Relaxed structures from a DFT study of one CO molecule in amorphous silicon oxycarbide with 9% C and no H (modelled as Si42C10O64)

They can include metastable forms, forms that only their symmetry keeps from distorting, and reference structures, such as a clean host or a free molecule. Many lattices were held, and may come from another functional. Learned potentials proposed many of the starting structures, and made any amorphous part.

A cell of the film with one added CO (11 C, 65 O and 42 Si atoms), relaxed in r2SCAN+rVV10:
118
Lattice="11.4653 -0.0098 0.0348 -0.0104 11.7536 -0.1837 0.0364 -0.1831 11.8966" pbc="T T T"
Si 0.855 6.281 -0.057
Si 11.259 8.877 -0.09
O 1.072 7.888 0
Si 8.128 8.591 0.129
Si 5.306 9.463 0.249
O 3.347 0.593 0.277
Si 2.526 3.964 0.337
O 0.149 10.344 0.42
O 9.246 5.424 0.529
Si 5.562 3.945 0.591
O 1.105 3.344 0.834
Si 8.697 3.959 0.956
C 9.786 8.252 0.965
O 3.91 9.229 1.093
C 6.907 9.495 1.214
Si 9.972 6.469 1.542
C 3.883 3.937 1.577
C 7.869 1.15 1.684
C 0.255 5.889 1.674
Si 3.123 0.193 1.844
C 7.012 4.074 1.779
O 4.107 6.779 1.936
Si 0.344 10.89 1.916
O 11.153 0.598 2.041
Si 0.138 3.972 2.001
Si 7.481 11.165 2.011
C 9.915 3.246 2.13
O 1.931 10.967 2.132
O 9.066 10.801 2.209
O 4.528 11.405 2.218
Si 9.775 1.378 2.382
Si 3.741 8.291 2.409
O 6.781 6.852 2.484
Si 9.623 9.304 2.527
O 2.822 1.55 2.621
Si 6.947 2.469 2.738
Si 6.856 8.447 2.731
Si 3.876 5.399 2.753
O 2.142 8.126 2.857
Si 3.89 2.69 2.984
O 9.335 6.205 3.03
O 11.13 9.779 2.998
Si 6.718 5.361 3.128
Si 1.213 6.741 3.121
O 5.408 2.116 3.167
O 8.373 8.713 3.427
O 0.789 3.566 3.452
C 5.23 8.948 3.536
O 6.715 11.281 3.484
O 5.203 4.994 3.58
Si 5.158 10.778 3.566
Si 9.414 3.149 3.953
C 2.461 5.693 3.97
O 9.874 1.567 4.057
O 7.788 2.903 4.079
O 0.022 6.802 4.271
O 3.224 3.203 4.394
Si 10.066 6.022 4.481
Si 1.851 4.076 4.556
O 7.404 5.428 4.602
O 10.008 4.4 4.809
O 4.185 11.2 4.796
O 4.582 6.934 5.06
Si 5.466 8.24 5.22
Si 3.073 6.605 5.457
O 9.316 6.748 5.7
O 6.931 7.772 5.713
Si 7.74 6.378 5.862
O 2.162 7.917 5.875
O 1.147 4.11 6.035
Si 4.144 10.596 6.306
C 4.144 2.127 6.449
O 4.888 9.167 6.386
O 3.12 1.696 6.71
O 3.401 5.796 6.84
O 2.669 10.314 6.908
O 5.12 11.564 7.097
O 7.509 5.587 7.236
Si 1.982 8.865 7.216
Si 0.899 4.482 7.604
O 0.46 9.177 7.672
O 1.255 6.033 8.013
O 10.838 4.564 8.194
Si 2.825 6.394 8.243
O 2.825 8.014 8.372
O 1.908 3.541 8.473
O 10.287 7.312 8.505
O 9.512 10.068 8.623
Si 5.829 0.015 8.685
O 6.605 1.428 8.678
Si 10.673 8.881 8.716
Si 7.472 5.335 8.829
O 6.906 10.612 8.832
O 4.588 3.13 8.899
Si 10.429 5.829 9.204
O 7.043 3.852 9.256
Si 3.223 3.817 9.39
O 3.447 5.456 9.397
O 6.371 6.379 9.405
Si 6.013 2.667 9.544
O 8.892 5.518 9.563
O 4.564 0.193 9.711
Si 8.303 10.533 9.663
O 11.121 8.949 10.248
O 11.364 5.812 10.575
O 8.308 9.279 10.678
O 8.333 0.174 10.763
O 3.004 3.106 10.832
Si 6.088 6.592 10.982
O 5.245 7.983 11.136
Si 4.765 0.461 11.302
C 5.914 2.052 11.375
O 5.45 10.769 11.501
O 8.628 2.764 11.556
O 5.549 5.147 11.561
Si 7.732 1.394 11.736
O 7.499 6.971 11.687
O 2.296 5.328 11.756

A cell of the film with one added CO (11 C, 65 O and 42 Si atoms), relaxed in r2SCAN+rVV10:
118
Lattice="11.4653 -0.0098 0.0348 -0.0104 11.7536 -0.1837 0.0364 -0.1831 11.8966" pbc="T T T"
Si 0.827 6.252 -0.058
Si 11.224 8.858 -0.091
O 1.032 7.86 -0.025
Si 8.086 8.576 0.133
O 3.306 0.589 0.303
Si 2.506 3.946 0.341
Si 5.27 9.452 0.266
O 0.149 10.312 0.428
O 9.221 5.405 0.53
Si 5.532 3.929 0.605
O 1.083 3.324 0.833
Si 8.674 3.939 0.954
C 9.751 8.239 0.965
O 3.875 9.217 1.11
C 6.873 9.482 1.228
Si 9.945 6.452 1.542
C 3.853 3.918 1.599
C 7.839 1.133 1.681
C 0.231 5.869 1.676
C 6.989 4.065 1.784
Si 3.09 0.185 1.869
O 4.082 6.768 1.947
Si 0.32 10.865 1.923
O 11.125 0.571 2.032
Si 0.122 3.949 2.006
Si 7.448 11.151 2.019
C 9.899 3.224 2.124
O 9.034 10.788 2.216
O 1.903 10.954 2.162
O 4.501 11.396 2.224
Si 9.75 1.355 2.377
Si 3.71 8.277 2.425
O 6.753 6.845 2.497
Si 9.59 9.29 2.531
O 2.791 1.537 2.654
Si 6.925 2.456 2.732
Si 6.823 8.439 2.747
Si 3.854 5.386 2.76
O 2.111 8.101 2.867
Si 3.862 2.671 3.026
O 9.307 6.19 3.03
O 11.098 9.759 3.002
Si 6.699 5.354 3.138
Si 1.191 6.711 3.126
O 5.387 2.105 3.166
O 8.344 8.701 3.437
O 0.788 3.543 3.452
O 6.683 11.271 3.494
O 5.182 4.998 3.594
C 5.194 8.94 3.556
Si 5.123 10.774 3.578
Si 9.401 3.131 3.944
C 2.446 5.665 3.979
O 9.854 1.547 4.053
O 7.776 2.895 4.065
O 11.465 6.766 4.307
O 3.213 3.147 4.469
Si 10.04 6.005 4.48
Si 1.842 4.041 4.577
O 7.384 5.42 4.616
O 9.987 4.382 4.804
O 4.138 11.216 4.792
O 4.551 6.953 5.133
Si 5.44 8.259 5.253
Si 3.037 6.587 5.465
O 9.296 6.743 5.696
O 6.907 7.774 5.725
Si 7.719 6.382 5.872
O 2.108 7.891 5.875
O 1.099 4.083 6.037
O 5.807 2.407 6.051
C 5.556 3.499 6.244
Si 4.089 10.63 6.309
O 4.915 9.243 6.402
O 3.322 5.754 6.836
O 2.618 10.281 6.892
Si 1.932 8.835 7.217
O 4.964 -0.073 7.308
O 7.515 5.605 7.256
Si 0.856 4.438 7.61
O 0.41 9.144 7.685
O 1.205 5.984 8.051
O 10.795 4.517 8.203
Si 2.778 6.351 8.247
O 1.873 3.473 8.45
O 2.782 7.975 8.366
O 10.245 7.272 8.526
O 9.434 10.021 8.61
Si 5.748 0.019 8.687
O 6.584 1.397 8.721
Si 10.612 8.849 8.721
Si 7.436 5.325 8.841
O 6.821 10.593 8.796
O 4.531 3.035 8.876
O 6.965 3.846 9.237
Si 10.392 5.784 9.217
Si 3.186 3.756 9.37
O 3.419 5.395 9.379
O 6.343 6.375 9.421
Si 5.964 2.643 9.555
O 8.856 5.468 9.586
Si 8.218 10.501 9.641
O 4.511 0.184 9.745
O 11.049 8.95 10.255
O 11.329 5.763 10.584
O 8.218 9.252 10.666
O 8.265 0.141 10.751
O 2.975 3.085 10.834
Si 6.052 6.577 10.999
O 5.21 7.969 11.154
Si 4.725 0.452 11.329
C 5.874 2.043 11.392
O 5.412 10.758 11.521
O 8.593 2.741 11.554
O 5.51 5.131 11.572
Si 7.693 1.372 11.731
O 7.461 6.949 11.71
O 2.275 5.311 11.759

A cell of the film with one added CO (11 C, 65 O and 42 Si atoms), relaxed in r2SCAN+rVV10:
118
Lattice="11.471 -0.129 0.153 -0.1281 11.8684 0.2918 0.1527 0.2932 11.757" pbc="T T T"
Si 3.895 5.398 0.278
O 10.338 5.016 0.425
O 3.346 6.895 0.433
O 7.366 7.138 0.364
Si 11.142 6.377 0.539
O 0.304 10.124 0.477
O 10.101 7.521 1.082
Si 3.739 8.256 1.207
O 6.819 0.228 1.363
O 8.407 3.696 1.434
O 0.843 6.321 1.471
O 4.14 4.667 1.719
O 5.286 8.075 1.743
Si 6.769 7.361 1.862
O 2.547 8.275 2.344
Si 8.25 4.659 2.749
Si 1.308 7.222 2.716
Si 9.7 7.344 2.666
C 6.643 5.709 2.787
O 9.485 5.722 2.88
Si 5.088 4.765 3.057
C 8.035 8.032 3.229
Si 6.84 11.727 3.246
O 8.259 10.914 3.387
O 0.022 11.433 3.517
O 5.51 3.314 3.644
C 11.286 7.965 3.555
O 5.627 10.627 3.588
O 1.789 6.056 3.745
O 8.446 3.589 3.95
Si 0.025 9.879 4.036
O 10.286 1.526 4.149
Si 6.852 6.865 4.221
O 4.266 5.493 4.281
Si 8.385 9.542 4.303
Si 0.081 0.697 4.432
C 7.16 1.108 4.471
O 5.621 7.938 4.468
Si 8.819 2.159 4.615
O 1.588 1.251 4.747
O 4.223 1.334 4.685
Si 2.948 6.205 4.85
Si 5.591 9.546 4.834
Si 5.578 2.233 4.861
O 1.452 9.902 4.912
O 3.024 7.805 5.114
C 9.975 9.472 5.224
Si 10.671 7.701 5.342
O 7.116 5.919 5.521
O 9.677 6.427 5.622
Si 2.926 1.255 5.673
C 7.147 9.823 5.71
Si 1.976 8.755 5.933
O 4.43 9.944 5.897
O 9.158 2.558 6.147
Si 7.185 11.641 6.139
O 2.454 5.603 6.276
O 11.118 11.728 6.317
O 5.372 2.986 6.376
Si 8.353 6.117 6.545
C 0.494 7.847 6.496
O 2.864 2.566 6.645
Si 9.91 10.687 6.614
O 6.097 0.104 6.85
O 8.656 11.704 6.834
O 3.242 11.989 7.095
Si 1.269 6.273 7.16
O 8.058 7.565 7.211
Si 7.059 8.804 7.282
O 11.502 5.104 7.378
O 5.511 8.216 7.442
O 2.728 9.012 7.37
Si 4.309 9.327 7.448
Si 4.168 2.907 7.575
Si 8.996 2.957 7.674
C 8.683 4.833 7.851
O 10.091 9.756 7.917
Si 4.615 11.965 8.044
Si 11.005 8.438 8.095
O 7.752 2.08 8.245
Si 10.302 5.528 8.401
O 10.317 2.589 8.587
O 3.56 4.013 8.636
O 1.835 6.669 8.647
O 10.193 7.129 8.639
O 7.347 9.67 8.65
C 4.834 1.593 8.786
C 4.632 10.381 8.984
O 0.541 9.04 9.084
Si 6.509 2.29 9.267
O 6.321 3.926 9.27
Si 7.59 4.951 9.359
O 7.202 6.505 9.56
O 1.193 3.329 9.666
Si 1.48 7.877 9.692
O 10.774 4.868 9.769
Si 6.232 9.932 9.81
Si 11.065 3.273 9.867
Si 2.722 3.739 10.021
O 2.734 8.738 10.148
Si 3.878 1.092 10.351
Si 3.426 10.162 10.434
O 5.845 8.504 10.502
O 2.737 11.665 10.455
O 7.026 1.728 10.716
O 8.341 4.502 10.708
O 0.598 7.211 10.828
O 3.174 2.429 10.865
Si 6.503 7.092 10.884
O 6.727 10.965 10.988
O 2.994 4.948 11.06
O 10.325 2.889 11.278
O 5.5 5.909 11.343
O 4.88 0.601 11.528
Si 6.486 0.449 11.569
Si 9.434 4.158 11.84
C 11.195 10.999 11.884
O 3.877 9.86 12

A cell of the film with one added CO (11 C, 65 O and 42 Si atoms), relaxed in r2SCAN+rVV10:
118
Lattice="11.471 -0.129 0.153 -0.1281 11.8684 0.2918 0.1527 0.2932 11.757" pbc="T T T"
Si 3.902 5.397 0.284
O 10.328 5.035 0.421
O 3.353 6.893 0.441
O 7.37 7.144 0.367
Si 11.145 6.388 0.54
O 10.12 7.546 1.082
Si 3.743 8.257 1.21
O 6.819 0.234 1.37
O 8.412 3.703 1.436
O 0.842 6.322 1.475
O 4.147 4.665 1.724
O 5.289 8.081 1.748
Si 6.773 7.369 1.865
O 2.545 8.281 2.34
Si 8.257 4.668 2.749
Si 1.31 7.224 2.719
Si 9.705 7.359 2.664
C 6.648 5.716 2.789
O 9.489 5.736 2.872
Si 5.094 4.768 3.061
C 8.039 8.041 3.231
Si 6.842 11.734 3.252
O 8.261 10.923 3.397
O 0.028 11.438 3.525
C 11.291 7.972 3.559
O 5.629 10.634 3.595
O 5.518 3.319 3.652
O 1.793 6.056 3.745
O 8.457 3.599 3.951
Si 0.028 9.885 4.045
O 10.29 1.533 4.153
Si 6.856 6.872 4.223
O 4.27 5.497 4.284
Si 8.388 9.55 4.307
Si 0.085 0.703 4.437
C 7.165 1.115 4.477
O 5.625 7.945 4.47
Si 8.823 2.167 4.616
O 4.226 1.341 4.691
O 1.591 1.257 4.754
Si 5.595 9.552 4.839
Si 5.583 2.238 4.868
Si 2.951 6.206 4.851
O 1.455 9.906 4.921
O 3.026 7.807 5.114
C 9.978 9.476 5.23
Si 10.673 7.704 5.345
O 7.117 5.926 5.524
O 9.679 6.43 5.623
Si 2.929 1.26 5.679
C 7.15 9.83 5.715
Si 1.979 8.756 5.937
O 4.432 9.945 5.901
O 9.159 2.563 6.149
Si 7.189 11.647 6.145
O 2.455 5.603 6.276
O 11.12 11.734 6.322
O 5.377 2.99 6.384
Si 8.354 6.122 6.548
C 0.496 7.847 6.497
Si 9.913 10.692 6.62
O 2.868 2.569 6.653
O 8.658 11.707 6.845
O 6.098 0.108 6.853
O 3.244 11.992 7.098
Si 1.27 6.272 7.16
O 8.063 7.571 7.214
Si 7.064 8.809 7.287
O 11.501 5.105 7.38
O 5.516 8.218 7.445
O 2.733 9.007 7.374
Si 4.312 9.327 7.451
Si 4.173 2.909 7.582
Si 8.997 2.963 7.675
C 8.682 4.838 7.852
O 10.096 9.759 7.922
Si 4.617 11.967 8.049
Si 11.01 8.44 8.096
O 7.756 2.081 8.249
Si 10.301 5.532 8.403
O 10.318 2.6 8.588
O 3.568 4.017 8.641
O 1.839 6.665 8.646
O 10.195 7.133 8.64
O 7.351 9.673 8.657
C 4.836 1.593 8.793
C 4.634 10.381 8.984
O 0.548 9.038 9.084
Si 6.512 2.289 9.271
O 6.322 3.925 9.273
Si 7.59 4.952 9.36
O 7.206 6.506 9.564
O 1.197 3.342 9.662
Si 1.488 7.875 9.69
O 10.774 4.875 9.772
Si 6.23 9.933 9.815
Si 11.07 3.281 9.866
Si 2.726 3.743 10.024
O 2.741 8.735 10.149
Si 3.877 1.093 10.359
Si 3.429 10.161 10.434
O 10.931 11.839 10.375
O 5.845 8.503 10.504
O 2.742 11.662 10.463
O 7.034 1.724 10.718
O 8.34 4.498 10.708
O 0.61 7.211 10.831
O 3.168 2.429 10.866
Si 6.507 7.093 10.888
O 6.713 10.965 10.995
C 10.072 11.443 11.003
O 3 4.948 11.066
O 10.332 2.898 11.282
O 5.507 5.908 11.35
O 4.88 0.614 11.54
Si 6.485 0.451 11.576
Si 9.435 4.166 11.84
O 3.879 9.86 12.001

A cell of the film with one added CO (11 C, 65 O and 42 Si atoms), relaxed in r2SCAN+rVV10:
118
Lattice="11.471 -0.129 0.153 -0.1281 11.8684 0.2918 0.1527 0.2932 11.757" pbc="T T T"
Si 3.899 5.405 0.28
O 10.331 5.037 0.421
O 3.35 6.902 0.436
O 7.368 7.152 0.364
Si 11.142 6.394 0.537
O 10.11 7.546 1.08
Si 3.741 8.265 1.206
O 6.814 0.241 1.368
O 8.411 3.707 1.435
O 0.841 6.331 1.47
O 4.142 4.674 1.721
O 5.286 8.087 1.745
Si 6.77 7.374 1.862
O 2.543 8.288 2.337
Si 8.253 4.672 2.748
Si 1.308 7.232 2.715
Si 9.702 7.36 2.664
C 6.645 5.721 2.786
O 9.486 5.738 2.873
Si 5.09 4.775 3.058
C 8.036 8.046 3.228
Si 6.839 11.739 3.248
O 8.259 10.927 3.392
O 0.022 11.444 3.518
O 5.514 3.325 3.647
C 11.288 7.978 3.555
O 5.628 10.638 3.591
O 1.791 6.065 3.741
O 8.451 3.603 3.951
Si 0.025 9.891 4.038
O 10.287 1.537 4.147
Si 6.854 6.876 4.22
O 4.268 5.504 4.281
Si 8.385 9.554 4.305
Si 0.082 0.708 4.433
C 7.162 1.12 4.473
O 5.623 7.949 4.468
Si 8.821 2.171 4.615
O 1.589 1.263 4.75
O 4.224 1.346 4.687
Si 2.949 6.215 4.848
Si 5.592 9.556 4.836
Si 5.58 2.244 4.863
O 1.452 9.914 4.915
O 3.023 7.816 5.109
C 9.975 9.482 5.225
Si 10.672 7.711 5.342
O 7.117 5.929 5.52
O 9.678 6.436 5.62
Si 2.927 1.266 5.675
C 7.148 9.834 5.712
Si 1.976 8.765 5.933
O 4.43 9.952 5.898
O 9.164 2.569 6.147
Si 7.186 11.652 6.14
O 2.455 5.614 6.274
O 11.118 11.74 6.318
O 5.374 2.997 6.379
Si 8.354 6.126 6.544
C 0.494 7.856 6.495
O 2.866 2.575 6.649
Si 9.91 10.698 6.614
O 8.656 11.714 6.837
O 6.096 0.113 6.85
O 3.242 11.998 7.095
Si 1.269 6.283 7.159
O 8.059 7.574 7.211
Si 7.06 8.813 7.282
O 11.503 5.114 7.378
O 5.512 8.223 7.442
O 2.73 9.017 7.369
Si 4.31 9.335 7.448
Si 4.171 2.916 7.577
Si 8.999 2.967 7.674
C 8.684 4.842 7.85
O 10.091 9.767 7.918
Si 4.615 11.973 8.045
Si 11.006 8.45 8.094
O 7.754 2.088 8.242
Si 10.302 5.541 8.4
O 10.318 2.599 8.591
O 3.565 4.023 8.637
O 1.836 6.677 8.646
O 10.193 7.141 8.638
O 7.347 9.677 8.652
C 4.836 1.601 8.787
C 4.631 10.388 8.982
O 0.544 9.051 9.079
Si 6.513 2.295 9.267
O 6.324 3.932 9.271
Si 7.591 4.957 9.359
O 7.206 6.512 9.563
O 1.197 3.343 9.664
Si 1.482 7.888 9.689
O 10.775 4.882 9.769
Si 6.229 9.938 9.81
Si 11.069 3.289 9.866
Si 2.726 3.748 10.022
O 2.735 8.747 10.149
Si 3.88 1.1 10.354
Si 3.425 10.172 10.433
O 5.843 8.509 10.5
O 2.739 11.674 10.458
O 7.035 1.73 10.712
O 8.343 4.505 10.706
O 0.6 7.222 10.826
O 3.174 2.437 10.865
Si 6.505 7.1 10.884
O 6.723 10.967 10.989
O 2.998 4.956 11.062
O 10.334 2.903 11.28
O 5.505 5.916 11.347
O 4.886 0.613 11.528
Si 6.493 0.454 11.57
Si 9.436 4.17 11.84
O 3.879 9.869 11.999
C 10.009 11.27 12.047
O 11.093 10.932 12.091

A cell of the film with one added CO (11 C, 65 O and 42 Si atoms), relaxed in r2SCAN+rVV10:
118
Lattice="11.471 -0.129 0.153 -0.1281 11.8684 0.2918 0.1527 0.2932 11.757" pbc="T T T"
Si 3.907 5.394 0.281
O 10.246 5.115 0.371
O 3.346 6.886 0.436
O 7.373 7.142 0.377
Si 11.121 6.423 0.532
O 10.12 7.591 1.095
Si 3.738 8.248 1.208
O 6.817 0.232 1.369
O 8.409 3.706 1.439
O 0.809 6.308 1.473
O 4.157 4.669 1.722
O 5.282 8.069 1.751
Si 6.771 7.364 1.873
O 1.506 2.874 1.968
C 0.449 3.291 2.017
O 2.532 8.27 2.33
Si 1.3 7.21 2.713
Si 9.704 7.367 2.671
Si 8.266 4.669 2.754
C 6.653 5.713 2.797
O 9.495 5.743 2.867
Si 5.099 4.766 3.062
C 8.036 8.041 3.238
Si 6.843 11.734 3.252
O 8.262 10.921 3.394
O 0.03 11.435 3.528
C 11.294 7.967 3.567
O 5.631 10.633 3.596
O 5.52 3.316 3.65
O 1.796 6.038 3.73
O 8.468 3.6 3.956
Si 0.033 9.881 4.048
O 10.29 1.518 4.168
Si 6.856 6.87 4.23
O 4.272 5.493 4.284
Si 8.389 9.55 4.31
Si 0.088 0.692 4.447
C 7.167 1.115 4.476
O 5.625 7.942 4.474
Si 8.826 2.166 4.622
O 4.229 1.336 4.69
O 1.593 1.252 4.76
Si 2.949 6.201 4.843
Si 5.597 9.55 4.84
Si 5.584 2.236 4.867
O 1.459 9.908 4.925
O 3.017 7.803 5.097
C 9.979 9.475 5.231
Si 10.674 7.702 5.348
O 7.115 5.924 5.531
O 9.678 6.428 5.624
Si 2.933 1.256 5.678
C 7.152 9.829 5.716
Si 1.982 8.751 5.934
O 4.435 9.942 5.903
Si 7.192 11.647 6.144
O 9.162 2.559 6.157
O 2.455 5.605 6.272
O 11.127 11.725 6.333
O 5.378 2.989 6.382
C 0.498 7.847 6.498
Si 8.356 6.119 6.55
Si 9.914 10.688 6.623
O 2.87 2.566 6.651
O 8.661 11.707 6.842
O 6.102 0.108 6.853
O 3.247 11.988 7.098
Si 1.27 6.272 7.159
O 8.066 7.568 7.218
Si 7.069 8.808 7.287
O 11.501 5.104 7.373
O 5.523 8.215 7.448
O 2.742 8.992 7.37
Si 4.319 9.323 7.452
Si 4.175 2.908 7.579
Si 9 2.959 7.684
C 8.686 4.835 7.853
O 10.094 9.755 7.924
Si 4.621 11.965 8.047
Si 11.013 8.441 8.097
O 7.755 2.082 8.255
Si 10.304 5.534 8.399
O 10.317 2.593 8.604
O 3.567 4.015 8.638
O 1.834 6.659 8.65
O 10.201 7.133 8.643
O 7.358 9.676 8.654
C 4.835 1.591 8.79
C 4.642 10.38 8.985
O 0.561 9.044 9.074
Si 6.508 2.294 9.271
O 6.312 3.931 9.257
Si 7.59 4.944 9.358
O 7.228 6.502 9.578
O 1.2 3.337 9.668
Si 1.493 7.879 9.686
O 10.783 4.878 9.766
Si 6.242 9.936 9.814
Si 11.073 3.287 9.873
Si 2.731 3.738 10.023
O 2.755 8.729 10.139
Si 3.877 1.086 10.354
Si 3.435 10.157 10.432
O 5.862 8.507 10.505
O 2.74 11.656 10.457
O 7.02 1.734 10.723
O 8.33 4.447 10.694
O 0.614 7.238 10.838
O 3.175 2.425 10.863
Si 6.517 7.095 10.892
O 6.736 10.971 10.992
O 3.005 4.942 11.066
O 10.357 2.922 11.302
O 5.51 5.913 11.344
O 4.878 0.595 11.532
Si 6.484 0.452 11.575
Si 9.427 4.174 11.842
O 3.88 9.852 12

A cell of the film with one added CO (11 C, 65 O and 42 Si atoms), relaxed in r2SCAN+rVV10:
118
Lattice="11.471 -0.129 0.153 -0.1281 11.8684 0.2918 0.1527 0.2932 11.757" pbc="T T T"
Si 3.916 5.391 0.27
O 10.229 5.107 0.424
O 3.34 6.878 0.425
O 7.383 7.16 0.377
Si 11.117 6.414 0.535
O 10.12 7.588 1.093
Si 3.729 8.242 1.198
O 6.802 0.244 1.355
O 8.361 3.714 1.463
O 0.813 6.301 1.464
O 4.15 4.661 1.715
O 5.276 8.068 1.738
Si 6.767 7.37 1.871
O 2.53 8.255 2.328
Si 1.298 7.194 2.709
Si 9.697 7.363 2.668
Si 8.245 4.676 2.78
C 6.637 5.723 2.801
O 9.478 5.743 2.877
Si 5.091 4.764 3.059
C 8.029 8.042 3.231
Si 6.859 11.738 3.234
O 8.271 10.912 3.363
O 0.022 11.4 3.469
O 5.546 3.317 3.631
C 11.289 7.946 3.561
O 5.642 10.642 3.581
O 1.786 6.025 3.728
O 8.494 3.607 3.975
Si 0.03 9.857 4.022
O 10.346 1.539 4.165
Si 6.843 6.882 4.227
O 4.254 5.466 4.291
Si 8.389 9.549 4.293
Si 0.139 0.669 4.378
C 7.22 1.115 4.455
O 5.614 7.956 4.463
O 1.695 1.136 4.641
O 4.347 1.266 4.621
Si 8.871 2.167 4.627
Si 5.656 2.228 4.838
Si 2.93 6.176 4.85
Si 5.6 9.565 4.827
O 1.46 9.88 4.891
O 3.015 7.775 5.115
C 9.978 9.462 5.212
Si 10.666 7.692 5.346
O 7.097 5.937 5.529
Si 3.029 1.201 5.571
O 9.668 6.421 5.628
C 7.158 9.84 5.702
Si 1.975 8.742 5.926
O 4.432 9.945 5.885
Si 7.219 11.654 6.128
O 9.132 2.557 6.179
O 2.407 5.579 6.27
O 11.166 11.692 6.257
O 0.355 2.793 6.377
O 5.464 2.972 6.359
O 3.007 2.568 6.468
Si 8.337 6.132 6.548
C 0.487 7.85 6.5
Si 9.938 10.686 6.588
O 6.134 0.104 6.847
O 8.695 11.714 6.813
O 3.289 11.984 7.052
C 0.692 2.091 7.209
Si 1.247 6.276 7.168
O 8.063 7.588 7.204
Si 7.067 8.826 7.276
O 11.461 5.138 7.425
O 5.522 8.227 7.435
O 2.735 9.009 7.357
Si 4.313 9.331 7.436
Si 4.213 2.897 7.517
Si 8.94 2.988 7.697
C 8.646 4.859 7.862
O 10.118 9.786 7.91
Si 4.643 11.963 8.026
Si 11.011 8.458 8.098
O 7.696 2.098 8.237
Si 10.256 5.572 8.429
O 3.51 3.971 8.563
O 1.837 6.662 8.648
O 7.358 9.687 8.647
O 10.185 2.636 8.718
O 10.166 7.174 8.651
C 4.823 1.591 8.764
C 4.64 10.384 8.972
O 0.559 9.043 9.081
Si 6.472 2.31 9.272
O 6.271 3.949 9.265
Si 7.551 4.963 9.369
O 7.208 6.527 9.572
O 1.141 3.437 9.688
Si 1.488 7.874 9.688
O 10.703 4.927 9.811
Si 6.239 9.951 9.804
Si 11.013 3.34 9.934
Si 2.706 3.743 9.979
O 2.758 8.718 10.129
Si 3.845 1.08 10.317
Si 3.43 10.151 10.419
O 2.723 11.641 10.432
O 5.861 8.529 10.512
O 6.993 1.76 10.723
O 8.281 4.478 10.72
O 3.107 2.406 10.803
O 0.602 7.22 10.831
Si 6.52 7.118 10.898
O 3.055 4.931 11.02
O 6.723 10.995 10.977
O 10.32 2.95 11.361
O 5.528 5.93 11.363
O 4.851 0.612 11.504
Si 6.459 0.47 11.564
Si 9.375 4.199 11.87
O 3.865 9.849 11.993

A cell of the film with one added CO (11 C, 65 O and 42 Si atoms), relaxed in r2SCAN+rVV10:
118
Lattice="11.471 -0.129 0.153 -0.1281 11.8684 0.2918 0.1527 0.2932 11.757" pbc="T T T"
Si 3.905 5.377 0.321
O 7.381 7.113 0.401
O 10.342 4.993 0.462
O 3.358 6.875 0.475
Si 11.153 6.352 0.571
O 10.127 7.509 1.114
Si 3.755 8.244 1.234
O 6.817 0.201 1.399
O 8.412 3.664 1.459
O 0.855 6.298 1.503
O 4.141 4.65 1.766
O 5.297 8.051 1.781
Si 6.779 7.333 1.899
O 2.543 8.298 2.347
Si 1.333 7.215 2.732
Si 9.709 7.318 2.695
Si 8.253 4.625 2.774
C 6.65 5.679 2.819
O 9.474 5.701 2.892
Si 5.098 4.737 3.099
C 8.044 8.005 3.263
Si 6.84 11.693 3.279
O 8.259 10.882 3.421
O 0.019 11.386 3.539
C 11.3 7.927 3.592
O 5.63 10.59 3.619
O 5.514 3.278 3.672
O 1.897 6.069 3.728
O 8.452 3.545 3.968
Si 0.03 9.84 4.068
O 10.266 1.448 4.181
Si 6.864 6.832 4.254
Si 8.391 9.512 4.337
O 4.311 5.461 4.352
Si 0.089 0.642 4.461
C 7.159 1.071 4.502
O 11.343 4.288 4.477
O 5.632 7.906 4.504
Si 8.809 2.112 4.64
O 1.622 1.145 4.75
O 4.237 1.29 4.716
Si 5.583 2.199 4.89
Si 2.994 6.202 4.887
Si 5.599 9.514 4.869
O 1.459 9.871 4.942
C 0.293 3.689 5.088
O 3.053 7.796 5.174
C 9.981 9.439 5.259
Si 10.681 7.671 5.38
O 7.127 5.886 5.554
Si 2.938 1.202 5.698
O 9.685 6.403 5.665
C 7.154 9.793 5.745
O 4.443 9.92 5.934
Si 1.985 8.74 5.976
O 9.14 2.529 6.173
Si 7.191 11.61 6.172
O 2.447 5.585 6.291
O 5.376 2.955 6.404
O 11.129 11.692 6.354
C 0.503 7.829 6.536
Si 8.358 6.091 6.582
Si 9.916 10.657 6.647
O 2.869 2.518 6.665
O 8.664 11.677 6.862
O 3.257 11.949 7.131
Si 1.285 6.265 7.202
O 8.059 7.537 7.249
O 5.983 11.945 7.182
O 0.046 5.23 7.292
Si 7.063 8.777 7.319
O 2.733 9.007 7.413
O 5.514 8.19 7.481
Si 4.317 9.307 7.485
Si 4.168 2.873 7.598
Si 9.001 2.932 7.703
C 8.691 4.809 7.885
O 10.095 9.733 7.955
Si 11.011 8.419 8.136
Si 4.628 11.938 8.082
O 7.759 2.057 8.284
Si 10.301 5.516 8.449
O 10.327 2.571 8.611
O 3.561 3.984 8.654
O 1.869 6.656 8.68
O 10.192 7.115 8.683
O 7.356 9.644 8.685
C 4.838 1.568 8.818
C 4.645 10.356 9.021
O 0.551 9.015 9.122
Si 6.512 2.267 9.301
O 6.323 3.903 9.302
Si 7.593 4.924 9.393
O 7.209 6.478 9.597
O 1.2 3.323 9.694
Si 1.494 7.856 9.729
O 10.767 4.847 9.814
Si 6.243 9.907 9.849
Si 11.072 3.254 9.894
Si 2.731 3.721 10.048
O 2.739 8.721 10.196
Si 3.879 1.07 10.382
O 5.859 8.479 10.54
Si 3.438 10.144 10.464
O 2.742 11.641 10.487
O 8.344 4.473 10.74
O 7.029 1.705 10.751
O 3.175 2.408 10.89
Si 6.516 7.066 10.923
O 0.613 7.173 10.857
O 6.738 10.943 11.024
O 3.014 4.926 11.09
O 10.333 2.862 11.305
O 5.513 5.886 11.391
Si 6.487 0.426 11.604
O 4.882 0.582 11.559
Si 9.442 4.132 11.869
O 3.91 9.845 12.024
